Relaxed structures from a DFT study of Sn(NEtMe)4 adsorbed on hydroxylated α-Al2O3(0001), with 15.3 bridging OH per nm²

They can include metastable forms and reference structures, such as a clean host or a free molecule. Learned potentials proposed many of the starting structures, and made any amorphous part.

A slab (Al49C12H53N4O84Sn), relaxed in r2SCAN+rVV10 with the first 35 atoms held:
203
Lattice="12.5758 0 0 -6.2879 10.891 0 0 0 31" pbc="T T F"
Al 0.001 0 5
Al 8.085 1.556 5
Al 3.594 3.112 5
Al -0.897 4.668 5
Al 7.187 6.224 5
Al 2.696 7.78 5
Al -1.796 9.335 5
O 11.002 0.59 5.137
O 1.299 1.069 5.137
O 3.871 1.453 5.137
O 6.511 2.146 5.137
O 9.383 2.625 5.137
O -0.621 3.009 5.137
O 2.019 3.702 5.137
O 4.892 4.181 5.137
O 7.464 4.565 5.137
O -2.472 5.258 5.137
O 0.401 5.737 5.137
O 2.972 6.121 5.137
O 5.612 6.814 5.137
O -4.091 7.293 5.137
O -1.519 7.677 5.137
O 1.121 8.369 5.137
O 3.994 8.848 5.137
O 6.565 9.233 5.137
O -3.37 9.925 5.137
O -0.498 10.404 5.137
O 2.074 10.789 5.137
Al 5.391 1.038 6.002
Al 0.899 2.594 6.002
Al 8.984 4.149 6.002
Al 4.492 5.705 6.002
Al 0.001 7.261 6.002
Al -4.49 8.817 6.002
Al 3.594 10.373 6.002
Al 2.696 0.519 6.28
Al 10.78 2.075 6.28
Al 6.289 3.631 6.28
Al 1.797 5.187 6.281
Al -2.694 6.742 6.28
Al 5.39 8.298 6.281
Al 0.899 9.854 6.28
O 4.275 0.065 7.28
O 6.789 0.559 7.278
O 9.598 0.932 7.279
O -0.216 1.62 7.281
O 2.298 2.115 7.278
O 5.107 2.489 7.278
O 7.868 3.177 7.281
O 10.382 3.67 7.278
O 0.615 4.043 7.277
O 3.376 4.733 7.281
O 5.89 5.227 7.278
O 8.698 5.6 7.278
O -1.116 6.289 7.278
O 1.399 6.783 7.277
O 4.207 7.156 7.28
O 6.969 7.845 7.281
O -3.093 8.338 7.278
O -0.283 8.712 7.278
O 2.479 9.401 7.281
O 4.992 9.894 7.279
O -4.775 10.268 7.279
Al 3.595 3.11 8.149
Al -0.896 4.667 8.149
Al -1.795 9.333 8.148
Al 8.087 1.554 8.151
Al 7.187 6.222 8.151
Al 2.695 7.778 8.154
Al -6.287 10.889 8.152
Al 5.389 1.038 8.61
Al 0.896 2.593 8.611
Al 8.98 4.149 8.61
Al 4.486 5.707 8.613
Al -0.001 7.26 8.61
Al -4.495 8.817 8.611
Al 3.591 10.371 8.613
O 8.361 0.12 9.465
O 11.186 0.477 9.47
O 1.112 0.963 9.466
O 3.87 1.676 9.461
O 6.695 2.033 9.47
O 9.196 2.518 9.465
O -0.62 3.23 9.463
O 2.198 3.587 9.472
O 4.707 4.074 9.463
O 7.462 4.788 9.465
O -2.291 5.144 9.465
O 0.21 5.627 9.455
O 2.967 6.343 9.466
O 5.794 6.7 9.47
O 8.297 7.188 9.465
O -1.52 7.9 9.461
O 1.305 8.259 9.464
O 3.806 8.743 9.47
O 6.563 9.455 9.466
O -3.187 9.813 9.467
O -0.684 10.3 9.464
Al 2.696 0.517 10.382
Al 10.781 2.072 10.384
Al 6.29 3.629 10.386
Al 1.789 5.182 10.395
Al -2.695 6.74 10.383
Al 5.389 8.297 10.39
Al 0.901 9.851 10.384
Al 12.555 0.021 10.725
Al 8.064 1.574 10.724
Al 3.573 3.132 10.716
Al -0.918 4.684 10.716
Al 7.163 6.244 10.722
Al 2.67 7.791 10.729
Al -1.817 9.354 10.717
O 6.939 0.443 11.613
H 4.827 0.6 11.642
O 9.605 1.098 11.57
O -0.421 1.542 11.633
O 2.454 1.996 11.611
O 5.114 2.655 11.568
O 7.667 3.099 11.629
O -2.046 3.55 11.597
H 8.42 3.714 11.632
O 0.609 4.236 11.598
O 3.176 4.656 11.612
O 6.042 5.109 11.612
H 3.919 5.283 11.629
O 8.705 5.771 11.572
O -1.321 6.211 11.618
O 1.52 6.67 11.581
H -0.562 6.82 11.622
O 4.213 7.321 11.573
O 6.764 7.765 11.63
O -2.942 8.224 11.607
H 7.517 8.38 11.65
O -0.276 8.883 11.568
O 2.27 9.316 11.632
O 5.143 9.778 11.615
O -4.766 10.435 11.569
O -2.215 10.877 11.627
H 0.327 2.164 11.665
H 3.026 9.929 11.654
H 7.337 0.157 12.44
H 2.866 1.688 12.422
H -1.645 3.263 12.422
H 6.444 4.824 12.437
H -2.546 7.935 12.434
H 5.542 9.49 12.439
H 9.78 1.356 12.475
H 5.282 2.918 12.473
H 0.724 4.605 12.482
H 8.86 6.058 12.473
H 1.724 6.385 12.477
H 4.366 7.582 12.481
H -0.121 9.175 12.465
H -4.603 10.698 12.474
H 2.414 3.63 13.604
H 9.202 4.155 13.828
H 3.326 5.78 13.92
H 1.938 7.884 13.924
H -1.541 9.822 13.883
H -1.926 5.131 13.96
H -0.636 7.448 13.985
H 0.896 3.168 14.382
H -2.33 7.572 14.45
C 1.794 3.783 14.491
C 9.931 4.542 14.542
H -1.448 2.738 14.576
N 1.436 5.21 14.571
C 2.66 6.005 14.765
C 2.393 7.498 14.84
C -1.302 7.843 14.76
C -1.188 9.365 14.812
H 3.328 8.04 14.998
H -0.151 9.664 14.99
H 9.42 5.203 15.246
C 10.591 3.399 15.29
H 2.353 3.426 15.371
H -1.795 9.778 15.62
H 9.81 2.767 15.739
H 3.2 5.686 15.673
H 1.733 7.748 15.678
N -0.987 7.21 16.029
Sn 0.075 5.491 16.128
N -1.125 3.854 16.364
H 0.014 2.054 16.641
H -3.018 7.056 16.659
C -2.028 7.365 17.031
C -0.635 2.764 17.184
H -2.112 8.406 17.363
H 11.093 2.188 17.576
H 2.09 3.846 17.632
N 1.072 5.671 17.887
H -1.806 6.761 17.913
H -0.081 3.153 18.039
H 0.543 7.68 18.02
H 3.134 5.197 18.09
C 2.136 4.753 18.238
C 1.176 6.961 18.548
H 2.21 7.342 18.471
H 2.075 4.436 19.288
C 0.769 6.916 20.018
H -0.262 6.569 20.117
H 0.846 7.907 20.471
H 1.407 6.241 20.592

A slab (Al49C12H53N4O84Sn), relaxed in r2SCAN+rVV10 with the first 35 atoms held:
203
Lattice="12.5758 0 0 -6.2879 10.891 0 0 0 31" pbc="T T F"
Al 0.001 0 5
Al 8.085 1.556 5
Al 3.594 3.112 5
Al -0.897 4.668 5
Al 7.187 6.224 5
Al 2.696 7.78 5
Al -1.796 9.335 5
O 11.002 0.59 5.137
O 1.299 1.069 5.137
O 3.871 1.453 5.137
O 6.511 2.146 5.137
O 9.383 2.625 5.137
O -0.621 3.009 5.137
O 2.019 3.702 5.137
O 4.892 4.181 5.137
O 7.464 4.565 5.137
O -2.472 5.258 5.137
O 0.401 5.737 5.137
O 2.972 6.121 5.137
O 5.612 6.814 5.137
O -4.091 7.293 5.137
O -1.519 7.677 5.137
O 1.121 8.369 5.137
O 3.994 8.848 5.137
O 6.565 9.233 5.137
O -3.37 9.925 5.137
O -0.498 10.404 5.137
O 2.074 10.789 5.137
Al 5.391 1.038 6.002
Al 0.899 2.594 6.002
Al 8.984 4.149 6.002
Al 4.492 5.705 6.002
Al 0.001 7.261 6.002
Al -4.49 8.817 6.002
Al 3.594 10.373 6.002
Al 2.695 0.519 6.282
Al 10.78 2.075 6.281
Al 6.288 3.631 6.281
Al 1.798 5.187 6.281
Al -2.694 6.743 6.28
Al 5.391 8.299 6.282
Al 0.899 9.854 6.28
O 4.275 0.066 7.281
O 6.789 0.56 7.278
O 9.598 0.933 7.278
O -0.216 1.621 7.282
O 2.297 2.115 7.279
O 5.106 2.489 7.279
O 7.868 3.178 7.28
O 10.383 3.671 7.278
O 0.616 4.045 7.279
O 3.377 4.732 7.282
O 5.89 5.226 7.278
O 8.7 5.6 7.279
O -1.113 6.288 7.28
O 1.4 6.783 7.279
O 4.208 7.155 7.279
O 6.97 7.845 7.28
O -3.092 8.338 7.277
O -0.283 8.712 7.278
O 2.478 9.401 7.28
O 4.992 9.895 7.279
O -4.775 10.268 7.28
Al 8.086 1.555 8.147
Al -0.895 4.666 8.149
Al -1.795 9.333 8.149
Al 3.594 3.11 8.153
Al 7.186 6.223 8.151
Al 2.698 7.779 8.15
Al -6.287 10.89 8.158
Al 5.384 1.039 8.612
Al 0.897 2.59 8.614
Al 8.98 4.152 8.609
Al 4.489 5.706 8.613
Al 0 7.261 8.61
Al -4.496 8.819 8.612
Al 3.593 10.373 8.611
O 8.361 0.122 9.464
O 11.183 0.479 9.47
O 1.108 0.961 9.47
O 3.866 1.677 9.464
O 6.692 2.036 9.468
O 9.196 2.524 9.462
O -0.621 3.232 9.467
O 2.201 3.59 9.472
O 4.704 4.078 9.47
O 7.462 4.789 9.463
O -2.285 5.145 9.466
O 0.215 5.633 9.467
O 2.969 6.342 9.464
O 5.797 6.7 9.468
O 8.301 7.187 9.463
O -1.517 7.9 9.46
O 1.304 8.257 9.471
O 3.803 8.741 9.461
O 6.562 9.454 9.464
O -3.189 9.81 9.471
O -0.681 10.299 9.462
Al 2.686 0.512 10.399
Al 10.781 2.071 10.383
Al 6.288 3.634 10.386
Al 1.799 5.184 10.387
Al -2.691 6.743 10.378
Al 5.388 8.298 10.393
Al 0.901 9.853 10.385
Al 12.555 0.006 10.738
Al 8.058 1.58 10.713
Al 3.571 3.129 10.726
Al -0.919 4.688 10.719
Al 7.17 6.248 10.721
Al 2.674 7.797 10.719
Al -1.815 9.357 10.716
O 6.941 0.444 11.611
H 4.83 0.612 11.628
O 9.594 1.119 11.575
O -0.426 1.54 11.636
O 2.441 2.001 11.605
O 5.114 2.658 11.573
O 7.663 3.1 11.628
O -2.039 3.556 11.618
H 8.414 3.718 11.64
O 0.619 4.216 11.578
O 3.171 4.652 11.634
O 6.049 5.115 11.619
O 8.714 5.764 11.558
O -1.317 6.21 11.629
O 1.553 6.667 11.618
H -0.562 6.823 11.65
O 4.213 7.315 11.564
O 6.766 7.767 11.62
O -2.927 8.219 11.612
H 7.489 8.418 11.633
O -0.274 8.883 11.571
O 2.283 9.325 11.628
O 5.129 9.769 11.592
H 3.048 9.927 11.619
O -4.771 10.445 11.595
O -2.209 10.886 11.609
H 0.338 2.142 11.654
H 3.923 5.269 11.655
H 7.353 0.155 12.429
H 2.814 1.674 12.427
H -1.607 3.265 12.425
H 6.462 4.816 12.433
H 1.974 6.375 12.431
H -2.504 7.892 12.41
H 9.706 1.477 12.455
H 5.273 2.931 12.476
H 0.769 4.523 12.472
H 8.903 5.992 12.468
H 4.394 7.602 12.459
H -0.125 9.157 12.475
H 5.402 9.537 12.496
H -4.663 10.699 12.525
H -4.465 7.841 13.7
H -2.51 9.648 13.69
H 11.286 0.59 13.777
H 3.538 10.519 13.753
H 1.517 2.329 14.02
H 5.561 6.915 13.978
H 3.579 1.2 14.145
H 3.497 8.439 14.115
C 4.418 10.761 14.356
N 5.193 9.53 14.548
N 1.761 0.324 14.629
H 7.824 6.328 14.561
H -3.138 7.071 14.587
C 8.359 7.293 14.61
H 0.076 1.615 14.722
C -2.285 10.069 14.67
H -1.218 10.306 14.698
C 1.16 1.652 14.806
C 3.207 0.451 14.862
H 4.201 6.272 14.914
C 4.96 7.057 14.881
C 4.291 8.42 14.879
H 10.352 0.335 15.289
H -2.498 9.33 15.443
Sn -5.629 9.76 15.631
H 5.614 6.927 15.744
H 1.415 2.105 15.776
N -4.592 8.039 15.79
H 3.766 8.576 15.837
H 3.409 0.883 15.858
H -2.669 6.257 16.722
H 7.408 6.346 16.899
C 8.003 7.27 17.02
H 4.417 10.13 17.241
H -3.355 10.272 17.386
C -3.166 6.882 17.466
H 11.218 0.907 17.556
H -2.552 7.771 17.625
N 6.487 10.315 17.561
H 7.516 7.855 17.805
C 5.12 10.741 17.809
H 1.236 1.255 17.925
C 1.154 0.224 18.314
H -3.205 6.316 18.399
C -3.758 10.478 18.381
H 3.235 0.248 18.887
H -3.797 9.532 18.923
H 4.88 10.616 18.872
H 0.764 0.324 19.336

A slab (Al49C12H53N4O84Sn), relaxed in r2SCAN+rVV10 with the first 35 atoms held:
203
Lattice="12.5758 0 0 -6.2879 10.891 0 0 0 31" pbc="T T F"
Al 0.001 0 5
Al 8.085 1.556 5
Al 3.594 3.112 5
Al -0.897 4.668 5
Al 7.187 6.224 5
Al 2.696 7.78 5
Al -1.796 9.335 5
O 11.002 0.59 5.137
O 1.299 1.069 5.137
O 3.871 1.453 5.137
O 6.511 2.146 5.137
O 9.383 2.625 5.137
O -0.621 3.009 5.137
O 2.019 3.702 5.137
O 4.892 4.181 5.137
O 7.464 4.565 5.137
O -2.472 5.258 5.137
O 0.401 5.737 5.137
O 2.972 6.121 5.137
O 5.612 6.814 5.137
O -4.091 7.293 5.137
O -1.519 7.677 5.137
O 1.121 8.369 5.137
O 3.994 8.848 5.137
O 6.565 9.233 5.137
O -3.37 9.925 5.137
O -0.498 10.404 5.137
O 2.074 10.789 5.137
Al 5.391 1.038 6.002
Al 0.899 2.594 6.002
Al 8.984 4.149 6.002
Al 4.492 5.705 6.002
Al 0.001 7.261 6.002
Al -4.49 8.817 6.002
Al 3.594 10.373 6.002
Al 2.696 0.519 6.281
Al 10.78 2.075 6.28
Al 6.289 3.631 6.282
Al 1.798 5.186 6.281
Al -2.695 6.742 6.281
Al 5.391 8.298 6.281
Al 0.899 9.854 6.28
O 4.275 0.065 7.28
O 6.789 0.56 7.279
O 9.598 0.933 7.278
O -0.217 1.622 7.28
O 2.297 2.115 7.277
O 5.107 2.488 7.279
O 7.867 3.177 7.28
O 10.382 3.671 7.276
O 0.614 4.045 7.279
O 3.377 4.732 7.282
O 5.889 5.226 7.279
O 8.698 5.6 7.281
O -1.114 6.289 7.28
O 1.399 6.783 7.278
O 4.209 7.156 7.278
O 6.97 7.843 7.282
O -3.092 8.337 7.279
O -0.283 8.712 7.279
O 2.479 9.4 7.279
O 4.993 9.895 7.278
O -4.775 10.267 7.279
Al 8.085 1.556 8.15
Al -0.899 4.666 8.149
Al 2.699 7.777 8.146
Al -6.285 10.889 8.149
Al 3.595 3.109 8.152
Al 7.185 6.219 8.157
Al -1.796 9.334 8.15
Al 5.388 1.041 8.613
Al 0.897 2.595 8.609
Al 8.975 4.152 8.614
Al 4.492 5.7 8.614
Al -0.003 7.261 8.61
Al -4.495 8.813 8.612
Al 3.592 10.374 8.608
O 8.363 0.12 9.46
O 11.186 0.477 9.468
O 1.11 0.963 9.462
O 3.864 1.674 9.458
O 6.691 2.03 9.479
O 9.199 2.522 9.461
O -0.62 3.233 9.464
O 2.2 3.59 9.468
O 4.704 4.07 9.472
O 7.455 4.784 9.466
O -2.284 5.145 9.465
O 0.215 5.633 9.466
O 2.971 6.344 9.462
O 5.793 6.701 9.471
O 8.296 7.185 9.469
O -1.52 7.901 9.465
O 1.303 8.258 9.466
O 3.808 8.745 9.461
O 6.563 9.455 9.465
O -3.188 9.81 9.467
O -0.684 10.301 9.466
Al 2.692 0.516 10.378
Al 10.783 2.076 10.38
Al 6.283 3.625 10.426
Al 1.799 5.185 10.386
Al -2.694 6.742 10.385
Al 5.392 8.294 10.384
Al 0.899 9.854 10.378
Al 12.552 0.02 10.721
Al 8.069 1.577 10.715
Al 3.572 3.129 10.721
Al -0.919 4.69 10.72
Al 7.163 6.228 10.732
Al 2.669 7.798 10.711
Al -1.818 9.356 10.723
O 8.72 5.756 11.547
O 6.968 0.433 11.624
H 4.802 0.627 11.63
O 9.613 1.106 11.563
O -0.419 1.543 11.627
O 2.438 2 11.602
H 0.339 2.152 11.649
O 5.096 2.65 11.591
O 7.667 3.087 11.629
O -2.036 3.555 11.618
O 0.621 4.217 11.576
O 3.173 4.657 11.627
O 6.04 5.104 11.609
H 3.938 5.259 11.631
O -1.319 6.211 11.631
O 1.55 6.668 11.611
O 4.205 7.337 11.573
O 6.769 7.761 11.629
O -2.943 8.224 11.612
H 7.528 8.371 11.647
O -0.276 8.886 11.573
O 2.281 9.321 11.624
O 5.145 9.776 11.617
H 3.041 9.929 11.632
O -4.771 10.435 11.57
O -2.223 10.883 11.617
H 8.404 3.719 11.657
H -0.567 6.827 11.654
H 7.438 0.095 12.393
H 2.855 1.714 12.419
H -1.611 3.257 12.427
H 1.966 6.381 12.428
H -2.551 7.922 12.434
H 5.562 9.492 12.434
H 9.767 1.428 12.452
H 5.161 2.862 12.53
H 0.769 4.517 12.472
H 6.313 4.867 12.508
H 8.923 5.904 12.469
H 4.312 7.682 12.459
H -0.12 9.174 12.472
H -4.611 10.72 12.469
H 5.784 6.853 13.634
H 5.758 0.487 13.696
H 7.643 1.842 13.838
H 4.529 5.663 13.845
H 9.365 0.051 13.953
H 3.356 0.967 14.061
H 2.506 3.205 14.062
H 7.9 6.493 14.1
H 9.158 2.525 14.377
C 5.348 6.165 14.369
C 5.282 0.282 14.656
C 8.343 1.836 14.677
N 6.384 5.168 14.653
H -1.336 10.132 14.657
C 4.091 1.192 14.849
N 4.403 2.617 14.76
C 8.923 0.435 14.876
C 3.164 3.382 14.921
H 8.468 4.99 14.864
C 7.693 5.762 14.893
H 3.359 4.454 14.959
H 4.041 7.668 15.205
H 1.855 10.629 15.188
H 6.017 0.413 15.453
H 9.705 0.429 15.637
C 4.799 6.958 15.55
H 3.582 0.954 15.797
H 2.617 3.108 15.836
Sn 5.985 3.476 15.754
H 7.796 6.301 15.848
N 7.669 2.338 15.865
H 5.582 7.536 16.047
H 4.334 6.305 16.294
H 9.393 3.304 16.669
C 8.568 2.634 16.966
H 9.02 1.721 17.371
H 6.405 5.921 17.447
H 5.257 1.252 17.496
H 3.676 2.026 17.731
N 5.536 4.021 17.686
H 8.025 3.112 17.782
C 4.624 1.782 18.215
C 6.182 5.2 18.231
C 5.303 3.035 18.724
H 7.123 4.97 18.76
H 4.421 1.093 19.035
H 5.521 5.697 18.955
H 6.246 2.757 19.232
H 4.673 3.498 19.499

A slab (Al49C12H53N4O84Sn), relaxed in r2SCAN+rVV10 with the first 35 atoms held:
203
Lattice="12.5758 0 0 -6.2879 10.891 0 0 0 31" pbc="T T F"
Al 0.001 0 5
Al 8.085 1.556 5
Al 3.594 3.112 5
Al -0.897 4.668 5
Al 7.187 6.224 5
Al 2.696 7.78 5
Al -1.796 9.335 5
O 11.002 0.59 5.137
O 1.299 1.069 5.137
O 3.871 1.453 5.137
O 6.511 2.146 5.137
O 9.383 2.625 5.137
O -0.621 3.009 5.137
O 2.019 3.702 5.137
O 4.892 4.181 5.137
O 7.464 4.565 5.137
O -2.472 5.258 5.137
O 0.401 5.737 5.137
O 2.972 6.121 5.137
O 5.612 6.814 5.137
O -4.091 7.293 5.137
O -1.519 7.677 5.137
O 1.121 8.369 5.137
O 3.994 8.848 5.137
O 6.565 9.233 5.137
O -3.37 9.925 5.137
O -0.498 10.404 5.137
O 2.074 10.789 5.137
Al 5.391 1.038 6.002
Al 0.899 2.594 6.002
Al 8.984 4.149 6.002
Al 4.492 5.705 6.002
Al 0.001 7.261 6.002
Al -4.49 8.817 6.002
Al 3.594 10.373 6.002
Al 2.696 0.519 6.281
Al 10.78 2.075 6.281
Al 6.289 3.631 6.281
Al 1.797 5.187 6.281
Al -2.694 6.742 6.281
Al 5.39 8.298 6.281
Al 0.899 9.854 6.281
O 4.275 0.066 7.281
O 6.789 0.559 7.279
O 9.598 0.933 7.279
O -0.216 1.622 7.28
O 2.298 2.116 7.278
O 5.107 2.489 7.279
O 7.869 3.177 7.282
O 10.381 3.671 7.279
O 0.615 4.045 7.279
O 3.377 4.733 7.281
O 5.891 5.227 7.278
O 8.7 5.601 7.278
O -1.114 6.289 7.281
O 1.399 6.782 7.278
O 4.208 7.157 7.279
O 6.97 7.845 7.28
O -3.092 8.339 7.278
O -0.283 8.712 7.279
O 2.479 9.401 7.28
O 4.992 9.895 7.278
O -4.774 10.268 7.278
Al 0.002 0 8.149
Al 7.189 6.223 8.15
Al 8.086 1.554 8.153
Al 3.594 3.111 8.151
Al -0.897 4.666 8.152
Al 2.696 7.778 8.15
Al -1.795 9.334 8.151
Al 5.388 1.039 8.611
Al 0.895 2.595 8.611
Al 8.981 4.149 8.613
Al 4.49 5.706 8.611
Al -0.003 7.261 8.611
Al -4.493 8.819 8.611
Al 3.592 10.374 8.611
O 8.363 0.121 9.463
O 11.184 0.479 9.47
O 1.115 0.964 9.463
O 3.869 1.676 9.465
O 6.695 2.032 9.47
O 9.196 2.519 9.47
O -0.624 3.234 9.463
O 2.203 3.59 9.469
O 4.705 4.076 9.465
O 7.462 4.789 9.463
O -2.289 5.146 9.469
O 0.216 5.632 9.466
O 2.972 6.345 9.464
O 5.796 6.704 9.466
O 8.298 7.19 9.464
O -1.521 7.901 9.465
O 1.305 8.256 9.467
O 3.808 8.744 9.465
O 6.564 9.457 9.462
O -3.187 9.813 9.47
O -0.685 10.3 9.466
Al 2.696 0.518 10.388
Al 10.777 2.074 10.396
Al 6.289 3.629 10.387
Al 1.8 5.186 10.387
Al -2.695 6.741 10.387
Al 5.391 8.299 10.386
Al 0.9 9.852 10.381
Al 12.555 0.022 10.715
Al 8.068 1.575 10.728
Al 3.572 3.133 10.723
Al -0.917 4.687 10.723
Al 7.163 6.246 10.719
Al 2.674 7.8 10.721
Al -1.818 9.354 10.723
O 6.942 0.438 11.607
H 4.825 0.608 11.625
O 9.603 1.111 11.591
O -0.413 1.553 11.609
O 2.449 2 11.612
H 0.337 2.172 11.628
O 5.114 2.656 11.567
O 7.658 3.099 11.63
O -2.046 3.56 11.604
H 8.411 3.714 11.641
O 0.624 4.211 11.567
O 3.172 4.654 11.629
O 6.034 5.115 11.601
H 3.928 5.266 11.649
O 8.703 5.775 11.569
O -1.316 6.212 11.624
O 1.551 6.668 11.612
H -0.564 6.828 11.641
O 4.215 7.327 11.569
O 6.764 7.767 11.629
O -2.944 8.225 11.612
O -0.276 8.877 11.568
O 2.273 9.322 11.623
O 5.144 9.783 11.609
H 3.022 9.943 11.637
O -4.77 10.439 11.571
O -2.214 10.88 11.628
H 7.517 8.381 11.651
H 7.355 0.139 12.421
H 2.845 1.716 12.44
H -1.697 3.266 12.448
H 6.414 4.846 12.441
H 1.951 6.379 12.436
H -2.563 7.944 12.447
H 5.553 9.499 12.43
H 9.744 1.342 12.515
H 5.281 2.916 12.473
H 0.793 4.462 12.475
H 8.848 6.067 12.469
H 4.387 7.584 12.474
H -0.105 9.135 12.473
H -4.618 10.702 12.479
H 12.104 0.784 13.728
H 9.13 4.209 13.667
H 5.284 0.815 13.837
H 3.477 10.147 13.929
H 6.803 1.647 14.138
H -2.029 6.181 14.076
H 6.748 4.31 14.322
H 1.904 10.675 14.489
C 5.826 1.407 14.577
H -3.691 6.566 14.558
H 5.688 10.107 14.556
C 12.152 0.286 14.699
H 5.296 2.352 14.725
C 9.421 4.454 14.698
C -2.823 5.941 14.79
C 2.95 10.58 14.785
H -2.239 3.884 14.899
H 0.586 0.391 15.105
N 9.79 0.997 15.13
C 7.079 4.559 15.347
H 7.057 5.65 15.444
N 8.394 4.034 15.647
H 2.995 9.851 15.614
C 11.149 0.882 15.678
H 0.015 10.524 15.717
H -2.492 6.206 15.797
C 5.941 0.664 15.892
H 11.483 1.885 15.966
H 6.342 4.15 16.039
H 4.934 0.55 16.32
Sn 8.577 2.152 16.375
H 11.162 0.276 16.6
N 6.752 1.37 16.867
H 9.868 4.422 17.719
N 9.518 2.427 18.148
C 6.64 0.786 18.194
H 0.647 10.615 18.232
H -1.306 3.575 18.387
H 9.59 0.359 18.512
H 5.598 0.843 18.533
C 10.173 3.683 18.465
H 11.113 1.199 18.833
H 7.254 1.339 18.904
C 10.016 1.291 18.893
C 9.825 4.212 19.853
H 8.746 4.353 19.944
H 9.751 1.346 19.957
H -2.26 5.171 20.031
H 10.146 3.527 20.64

The free adsorbate (C12H32N4Sn), relaxed in r2SCAN+rVV10:
49
C12H32N4Sn
Sn 0.037 0.351 -0.013
C -0.764 -1.026 3.891
C -1.091 -1.118 2.404
N -0.993 0.16 1.722
C -2.119 1.043 1.952
H 0.254 -0.658 4.033
H -1.443 -0.347 4.409
H -0.849 -2.006 4.367
H -2.105 -1.538 2.282
H -0.406 -1.825 1.926
H -2.045 1.937 1.326
H -3.083 0.559 1.724
H -2.165 1.389 2.992
C 1.243 -3.452 -1.487
C 1.367 -1.932 -1.487
N 1.12 -1.348 -0.178
C 2.221 -1.507 0.754
H 0.245 -3.751 -1.163
H 1.968 -3.914 -0.816
H 1.42 -3.85 -2.489
H 2.37 -1.651 -1.854
H 0.65 -1.512 -2.198
H 2.38 -2.562 1.004
H 2.012 -0.982 1.688
H 3.173 -1.113 0.36
C -2.28 -1.623 -1.324
C -2.443 -0.149 -1.642
N -1.175 0.57 -1.661
C -1.356 1.939 -2.118
H -1.826 -1.779 -0.341
H -1.648 -2.113 -2.067
H -3.251 -2.12 -1.316
H -2.897 -0.045 -2.638
H -3.161 0.306 -0.935
H -0.415 2.49 -2.079
H -2.1 2.504 -1.532
H -1.699 1.942 -3.161
C 2.422 1.508 -1.83
C 2.019 2.541 -0.794
N 1.234 1.974 0.281
C 0.862 2.954 1.28
H 3.043 1.961 -2.604
H 1.549 1.073 -2.33
H 2.988 0.698 -1.368
H 1.489 3.375 -1.29
H 2.927 2.986 -0.359
H 0.243 3.774 0.877
H 1.763 3.413 1.71
H 0.315 2.476 2.094
